Tetragonal Hf4V3MoGa4 from first principles

Hf4V3MoGa4 was modelled from HfVGa (P4/nmm; itself a constructed crystal) by replacing 25% of the V by Mo in an ordered pattern.

The DFT code relaxed the cell in r2SCAN, with the DFT code's soft PAW datasets, plane waves to 500 eV, Gaussian smearing of 0.1 eV. A copy was also relaxed with PBEsol and the machine-learned potential PET-OMat-S.

Computing times, on virtual CPUs of a shared AMD EPYC server
Method | k-points | One run
r2SCAN | 6×6×6 | 95 s on 1 CPU
PBEsol | 6×6×6 | 69 s on 1 CPU
PET-OMat-S | n/a | under 1 s on 1 CPU
One run is the wall time to compute the 12-atom cell from scratch, at fixed geometry with those k-points, plus any analysis of its bands, orbitals and charges, which differs between methods.

The density of states is a broadened average over interpolated bands, and can be 20% or more from the value at the Fermi level itself.

Property | r2SCAN | PBEsol | PET-OMat-S
Formation energy (eV/atom) | −0.428 | −0.393 | −0.346
Volume per atom (Å³) | 16.84 | 16.51 | 17.10
Bulk modulus (GPa) | n/a | 157 | 142
Density of states within 0.4 eV of E_F (states/eV per atom) | 0.70 | 0.76 | n/a
Shear modulus (GPa) | n/a | 60 | 41
Debye temperature from elasticity (K) | n/a | 315 | 263

It has no band gap in r2SCAN, and the states at the Fermi level are mainly Hf d and V d.

At 0 K, r2SCAN finds no imaginary vibration at the zone centre. Its r2SCAN energy of mixing from HfVGa and HfMoGa in the P4/nmm structure is −14 meV/atom.

data_Hf4V3MoGa4
_symmetry_space_group_name_H-M 'I-42m'
_symmetry_Int_Tables_number 121
_cell_length_a 5.251
_cell_length_b 5.251
_cell_length_c 14.659
_cell_angle_alpha 90
_cell_angle_beta 90
_cell_angle_gamma 90
loop_
_atom_site_label
_atom_site_fract_x
_atom_site_fract_y
_atom_site_fract_z
Mo1 0 0 0
V1 0 0 0.5
V2 0 0.5 0
Ga1 0.2549 0.2549 0.1273
Hf1 0.2539 0.2539 0.321